Relaxed crystal structures

NbSe2Cl2 (P-1), relaxed in HSE06+D3:
{"group": "P-1", "cell": {"a": 6.249, "b": 6.459, "c": 7.085, "alpha": 67.16, "beta": 68.25, "gamma": 61}, "sites": [["Nb", "2i", 0.1276, 0.243, -0.0001], ["Se", "2i", 0.088, 0.6025, 0.6605], ["Se", "2i", 0.27, 0.4542, 0.1483], ["Cl", "2i", 0.1634, 0.985, 0.7788], ["Cl", "2i", 0.4202, 0.8555, 0.2223]]}

Tl2PdSe2 (Pbam), relaxed in HSE06+D3:
{"group": "Pbam", "cell": {"a": 5.948, "b": 11.193, "c": 3.668}, "sites": [["Pd", "2a", 0, 0, 0], ["Se", "4h", 0.1797, 0.1127, 0.5], ["Tl", "4g", 0.6072, 0.1547, 0]]}

Tl2ZnSe2 (P-4m2), relaxed in HSE06+D3:
{"group": "P-4m2", "cell": {"a": 3.875, "c": 8.594}, "sites": [["Zn", "1a", 0, 0, 0], ["Se", "2g", 0, 0.5, 0.1776], ["Tl", "2g", 0, 0.5, 0.6505]]}

Al2TeSe2 (Imm2), relaxed in HSE06+D3:
{"group": "Imm2", "cell": {"a": 3.849, "b": 11.947, "c": 5.579}, "sites": [["Al", "4d", 0, 0.3349, 0], ["Se", "4d", 0, 0.1645, 0.7655], ["Te", "2b", 0, 0.5, 0.7216]]}

Al2Se3 (Cc), no spin, relaxed in HSE06+D3:
{"group": "Cc", "cell": {"a": 11.509, "b": 6.624, "c": 7.263, "beta": 121.13}, "sites": [["Al", "4a", 0.333, 0.0682, 0], ["Al", "4a", 0.6747, 0.0963, 0.0115], ["Se", "4a", 0.1247, 0.0815, 0.3745], ["Se", "4a", 0.4717, 0.1008, 0.3888], ["Se", "4a", 0.8113, 0.0793, 0.3981]]}

Al2TeSe2 (Cc), relaxed in HSE06+D3:
{"group": "Cc", "cell": {"a": 6.801, "b": 11.862, "c": 6.658, "beta": 108.74}, "sites": [["Al", "4a", 0.0103, 0.416, -0.0002], ["Al", "4a", 0, 0.7463, 0], ["Se", "4a", 0.3617, 0.0797, 0.1166], ["Se", "4a", 0.3804, 0.7468, 0.1159], ["Te", "4a", 0.3986, 0.4212, 0.1571]]}

Tl2BeSe2 (Ibam), relaxed in HSE06+D3:
{"group": "Ibam", "cell": {"a": 6.501, "b": 12.945, "c": 5.95}, "sites": [["Be", "4a", 0, 0, 0.25], ["Se", "8j", 0.1825, 0.0928, 0], ["Tl", "8j", 0.1695, 0.3509, 0]]}

Tl2PbSe2 (P-3m1), relaxed in HSE06+D3:
{"group": "P-3m1", "cell": {"a": 4.25, "c": 9.524}, "sites": [["Pb", "1a", 0, 0, 0], ["Se", "2d", "1/3", "2/3", 0.1854], ["Tl", "2d", "1/3", "2/3", 0.6358]]}

NbSe2Br2 (P-1), relaxed in HSE06+D3:
{"group": "P-1", "cell": {"a": 6.555, "b": 6.639, "c": 7.2, "alpha": 67.65, "beta": 67.74, "gamma": 60.41}, "sites": [["Nb", "2i", 0.1237, 0.2494, 0.0007], ["Se", "2i", 0.0822, 0.5916, 0.6654], ["Se", "2i", 0.2604, 0.4605, 0.1385], ["Br", "2i", 0.1744, 0.9783, 0.7665], ["Br", "2i", 0.4153, 0.8507, 0.2342]]}
